Relaxed structures from a DFT study of CHF3 adsorbed on dried amorphous SiO2, with strained, exposed Si and 1.4 free OH per nm²

They can include metastable forms and reference structures, such as a clean host or a free molecule. Learned potentials proposed many of the starting structures, and made any amorphous part.

A slab (CF3H9O58Si29), relaxed in r2SCAN+rVV10 with the first 34 atoms held:
100
Lattice="12.0481 0 0 -0.1842 12.0409 0 0 0 27" pbc="T T F"
H 6.495 8.504 5
H 1.397 2.37 5.221
H 5.891 4.253 5.189
H 11.44 11.547 5.236
O 0.269 11.591 5.618
O 0.771 2.226 5.933
O 8.161 3.645 6.092
H 10.633 4.226 6.212
Si 6.606 3.958 6.436
Si 6.571 8.685 6.449
Si 0.771 0.764 6.654
O 7.192 10.182 6.744
H 2.94 4.14 6.884
Si 9.444 3.98 7.027
O 5.941 2.668 7.147
O 7.549 7.546 7.092
O 5.076 8.57 7.086
O 2.237 0.405 7.21
O 6.488 5.182 7.481
O 9.145 0.083 7.704
O 11.695 0.874 7.784
O 9.067 5.368 7.81
O 3.884 10.753 7.875
O 9.703 2.679 7.951
Si 7.654 6.183 7.968
Si 7.948 10.878 8
Si 3.326 0.06 8.346
Si 10.2 1.178 8.301
Si 4.285 9.267 8.312
O 8.806 9.659 8.647
O 2.967 8.441 8.835
O 6.863 11.426 9.101
O 5.329 9.28 9.562
O 2.308 11.819 9.685
Si 2.985 4.293 8.354
O 3.083 5.886 8.514
Si 5.343 2.503 8.634
O 4.484 1.141 8.651
O 4.337 3.694 9.008
O 1.75 3.648 9.208
O 6.597 2.636 9.641
O 7.396 6.4 9.554
Si 2.866 7.038 9.595
O 10.465 1.077 9.87
O 1.398 6.792 10.243
Si 9.105 9.523 10.278
O 9.168 3.245 10.539
O 4.087 7.121 10.669
O 10.521 10.165 10.726
Si 7.068 11.621 10.683
Si 7.734 2.514 10.757
Si 1.368 3.322 10.761
O 9.012 7.993 10.785
O 8.119 0.935 10.863
Si 10.455 2.299 10.921
O 11.809 3.163 10.875
Si 7.74 7.001 11.019
Si 5.05 8.415 10.954
O 7.948 10.334 11.084
Si 2.026 0.291 11.162
O 2.09 1.935 11.232
O 6.447 7.853 11.523
O 0.309 11.912 11.494
O 5.787 11.925 11.64
O 1.769 4.635 11.679
Si 1.181 6.176 11.727
O 4.312 9.386 12.007
Si 11.329 10.762 12.009
O 8.075 5.885 12.147
O 7.211 2.971 12.186
O 10.217 1.604 12.339
O 11.715 6.139 12.304
O 2.818 11.633 12.256
O 0.215 9.557 12.564
O 1.931 7.299 12.662
F 4.744 4.796 12.822
Si 3.608 10.431 13.021
O 10.249 11.338 13.136
Si 9.321 0.53 13.222
Si 6.254 0.079 13.276
O 7.688 11.721 13.312
Si 1.196 8.574 13.408
Si 7.514 2.654 13.75
Si 8.277 5.695 13.768
H 3.085 5.1 13.917
Si 11.422 6.332 13.918
O 2.469 9.545 13.86
O 4.848 11.17 13.861
O 6.239 1.577 13.981
C 4.169 5.198 13.957
O 9.835 6.066 14.121
O 8.806 1.756 14.236
F 4.517 6.492 14.157
O 7.814 4.179 14.274
O 0.095 7.763 14.354
H 6.47 6.768 14.543
O 7.429 6.785 14.597
O 0.201 5.222 14.775
H 11.823 4.374 14.917
F 4.685 4.483 14.963

A slab (CF3H9O58Si29), relaxed in r2SCAN+rVV10 with the first 34 atoms held:
100
Lattice="12.0481 0 0 -0.1842 12.0409 0 0 0 27" pbc="T T F"
H 6.495 8.504 5
H 1.397 2.37 5.221
H 5.891 4.253 5.189
H 11.44 11.547 5.236
O 0.269 11.591 5.618
O 0.771 2.226 5.933
O 8.161 3.645 6.092
H 10.633 4.226 6.212
Si 6.606 3.958 6.436
Si 6.571 8.685 6.449
Si 0.771 0.764 6.654
O 7.192 10.182 6.744
H 2.94 4.14 6.884
Si 9.444 3.98 7.027
O 5.941 2.668 7.147
O 7.549 7.546 7.092
O 5.076 8.57 7.086
O 2.237 0.405 7.21
O 6.488 5.182 7.481
O 9.145 0.083 7.704
O 11.695 0.874 7.784
O 9.067 5.368 7.81
O 3.884 10.753 7.875
O 9.703 2.679 7.951
Si 7.654 6.183 7.968
Si 7.948 10.878 8
Si 3.326 0.06 8.346
Si 10.2 1.178 8.301
Si 4.285 9.267 8.312
O 8.806 9.659 8.647
O 2.967 8.441 8.835
O 6.863 11.426 9.101
O 5.329 9.28 9.562
O 2.308 11.819 9.685
Si 2.981 4.294 8.357
O 3.071 5.886 8.527
Si 5.343 2.503 8.634
O 4.485 1.141 8.65
O 4.339 3.697 9.006
O 1.749 3.647 9.212
O 6.603 2.632 9.639
O 7.389 6.406 9.551
Si 2.865 7.042 9.607
O 10.457 1.07 9.87
O 1.41 6.805 10.285
Si 9.119 9.523 10.27
O 9.175 3.237 10.555
O 4.099 7.124 10.669
O 10.547 10.148 10.693
Si 7.074 11.618 10.683
Si 7.735 2.516 10.761
Si 1.373 3.32 10.77
O 9.017 7.993 10.783
O 8.114 0.936 10.884
Si 10.464 2.288 10.928
O 11.814 3.154 10.874
Si 7.738 7.009 11.01
Si 5.051 8.422 10.956
O 7.972 10.341 11.083
Si 2.03 0.295 11.162
O 2.103 1.932 11.219
O 6.458 7.877 11.525
O 0.314 11.908 11.49
O 5.796 11.908 11.646
O 1.781 4.628 11.684
Si 1.206 6.166 11.765
O 4.312 9.386 12.014
Si 11.338 10.749 11.986
O 8.065 5.895 12.139
O 7.2 2.989 12.183
O 10.237 1.581 12.344
O 2.826 11.637 12.254
O 11.741 6.121 12.354
O 0.226 9.544 12.54
O 1.944 7.294 12.706
Si 3.609 10.438 13.024
O 10.225 11.289 13.09
Si 9.332 0.506 13.22
Si 6.26 0.072 13.281
O 7.69 11.7 13.335
Si 1.201 8.584 13.412
Si 7.523 2.651 13.741
Si 8.249 5.69 13.758
F 0.803 2.278 13.896
Si 11.392 6.367 13.945
O 2.469 9.56 13.867
O 4.854 11.166 13.868
O 6.249 1.575 13.975
O 9.788 6.163 14.094
O 8.811 1.748 14.218
O 7.846 4.17 14.273
O 0.092 7.794 14.374
H 7.266 7.572 14.462
O 7.222 6.623 14.588
H 11.154 2.903 14.776
C 11.997 2.234 14.93
O -0.022 5.197 14.877
F 11.574 0.957 15.053
H 0.826 5.353 15.295
F 0.626 2.544 16.039

A slab (CF3H9O58Si29), relaxed in r2SCAN+rVV10 with the first 34 atoms held:
100
Lattice="12.0481 0 0 -0.1842 12.0409 0 0 0 27" pbc="T T F"
H 6.495 8.504 5
H 1.397 2.37 5.221
H 5.891 4.253 5.189
H 11.44 11.547 5.236
O 0.269 11.591 5.618
O 0.771 2.226 5.933
O 8.161 3.645 6.092
H 10.633 4.226 6.212
Si 6.606 3.958 6.436
Si 6.571 8.685 6.449
Si 0.771 0.764 6.654
O 7.192 10.182 6.744
H 2.94 4.14 6.884
Si 9.444 3.98 7.027
O 5.941 2.668 7.147
O 7.549 7.546 7.092
O 5.076 8.57 7.086
O 2.237 0.405 7.21
O 6.488 5.182 7.481
O 9.145 0.083 7.704
O 11.695 0.874 7.784
O 9.067 5.368 7.81
O 3.884 10.753 7.875
O 9.703 2.679 7.951
Si 7.654 6.183 7.968
Si 7.948 10.878 8
Si 3.326 0.06 8.346
Si 10.2 1.178 8.301
Si 4.285 9.267 8.312
O 8.806 9.659 8.647
O 2.967 8.441 8.835
O 6.863 11.426 9.101
O 5.329 9.28 9.562
O 2.308 11.819 9.685
Si 2.975 4.295 8.355
O 3.063 5.887 8.525
Si 5.34 2.508 8.634
O 4.484 1.143 8.652
O 4.33 3.698 9.004
O 1.742 3.642 9.206
O 6.589 2.657 9.648
O 7.398 6.404 9.554
Si 2.862 7.042 9.607
O 10.471 1.081 9.869
O 1.407 6.802 10.284
Si 9.108 9.527 10.277
O 9.171 3.251 10.54
O 4.097 7.123 10.668
O 10.524 10.17 10.726
Si 7.072 11.628 10.68
O 8.119 0.943 10.835
Si 7.736 2.521 10.754
Si 1.371 3.325 10.766
O 9.018 7.997 10.787
Si 10.456 2.302 10.921
O 11.812 3.161 10.887
Si 7.742 7.008 11.017
Si 5.053 8.42 10.956
O 7.954 10.341 11.084
Si 2.035 0.297 11.161
O 2.097 1.936 11.228
O 6.457 7.872 11.521
O 0.317 11.917 11.492
O 5.791 11.935 11.638
O 1.785 4.629 11.68
Si 1.208 6.166 11.767
O 4.312 9.389 12.008
Si 11.339 10.768 12.002
O 8.071 5.896 12.149
O 7.226 2.96 12.195
O 10.208 1.599 12.335
O 2.826 11.64 12.255
O 11.743 6.114 12.355
O 0.215 9.564 12.574
O 1.939 7.307 12.693
Si 3.615 10.439 13.021
O 10.269 11.338 13.147
Si 9.334 0.529 13.236
Si 6.261 0.087 13.272
O 7.698 11.733 13.289
Si 1.204 8.583 13.416
Si 7.539 2.644 13.759
Si 8.248 5.691 13.772
O 2.47 9.564 13.866
O 4.86 11.173 13.859
O 6.258 1.576 13.994
Si 11.401 6.349 13.95
O 9.793 6.156 14.114
O 8.826 1.744 14.259
O 7.855 4.164 14.276
O 0.077 7.795 14.365
F 8.633 9.139 14.36
O 7.218 6.606 14.607
H 7.38 7.551 14.634
O 0.108 5.266 14.889
H 11.727 4.421 15.034
H 10.483 9.456 15.069
C 9.443 9.49 15.385
F 9.089 10.721 15.781
F 9.212 8.644 16.391

A slab (CF3H9O58Si29), relaxed in r2SCAN+rVV10 with the first 34 atoms held:
100
Lattice="12.0481 0 0 -0.1842 12.0409 0 0 0 27" pbc="T T F"
H 6.495 8.504 5
H 1.397 2.37 5.221
H 5.891 4.253 5.189
H 11.44 11.547 5.236
O 0.269 11.591 5.618
O 0.771 2.226 5.933
O 8.161 3.645 6.092
H 10.633 4.226 6.212
Si 6.606 3.958 6.436
Si 6.571 8.685 6.449
Si 0.771 0.764 6.654
O 7.192 10.182 6.744
H 2.94 4.14 6.884
Si 9.444 3.98 7.027
O 5.941 2.668 7.147
O 7.549 7.546 7.092
O 5.076 8.57 7.086
O 2.237 0.405 7.21
O 6.488 5.182 7.481
O 9.145 0.083 7.704
O 11.695 0.874 7.784
O 9.067 5.368 7.81
O 3.884 10.753 7.875
O 9.703 2.679 7.951
Si 7.654 6.183 7.968
Si 7.948 10.878 8
Si 3.326 0.06 8.346
Si 10.2 1.178 8.301
Si 4.285 9.267 8.312
O 8.806 9.659 8.647
O 2.967 8.441 8.835
O 6.863 11.426 9.101
O 5.329 9.28 9.562
O 2.308 11.819 9.685
Si 2.981 4.298 8.355
O 3.081 5.89 8.517
Si 5.342 2.505 8.634
O 4.486 1.141 8.651
O 4.334 3.696 9.006
O 1.747 3.658 9.214
O 6.593 2.65 9.647
O 7.394 6.405 9.552
Si 2.869 7.04 9.604
O 10.465 1.076 9.869
O 1.415 6.782 10.277
Si 9.114 9.532 10.277
O 9.173 3.247 10.539
O 4.102 7.123 10.667
O 10.528 10.172 10.729
Si 7.071 11.626 10.681
Si 7.737 2.521 10.756
Si 1.371 3.321 10.768
O 9.019 8 10.784
O 8.114 0.942 10.853
Si 10.458 2.297 10.921
O 11.813 3.157 10.874
Si 7.745 7.01 11.01
Si 5.055 8.421 10.957
O 7.957 10.341 11.085
Si 2.034 0.294 11.163
O 2.107 1.935 11.221
O 6.462 7.872 11.525
O 0.316 11.919 11.499
O 5.795 11.927 11.645
O 1.785 4.62 11.7
Si 1.208 6.165 11.765
O 4.324 9.384 12.02
Si 11.341 10.765 12.012
O 8.076 5.897 12.14
O 7.225 2.976 12.193
O 2.833 11.626 12.242
O 10.206 1.594 12.332
O 11.742 6.114 12.349
O 0.226 9.558 12.56
O 1.944 7.305 12.687
Si 3.614 10.435 13.026
O 10.259 11.331 13.145
Si 9.335 0.524 13.232
Si 6.261 0.083 13.279
O 7.696 11.717 13.319
Si 1.203 8.58 13.418
Si 7.538 2.649 13.754
Si 8.253 5.691 13.76
F 0.689 2.427 13.872
Si 11.403 6.352 13.946
O 2.474 9.557 13.868
O 4.858 11.172 13.865
O 6.257 1.581 13.986
O 9.794 6.149 14.108
O 8.822 1.747 14.249
H 2.267 3.61 14.25
O 7.849 4.172 14.279
F 2.647 1.641 14.389
H 7.252 7.573 14.447
O 0.091 7.781 14.362
C 1.816 2.673 14.573
O 7.224 6.625 14.586
O 0.099 5.244 14.872
H 11.662 4.438 15.069
F 1.483 2.719 15.868
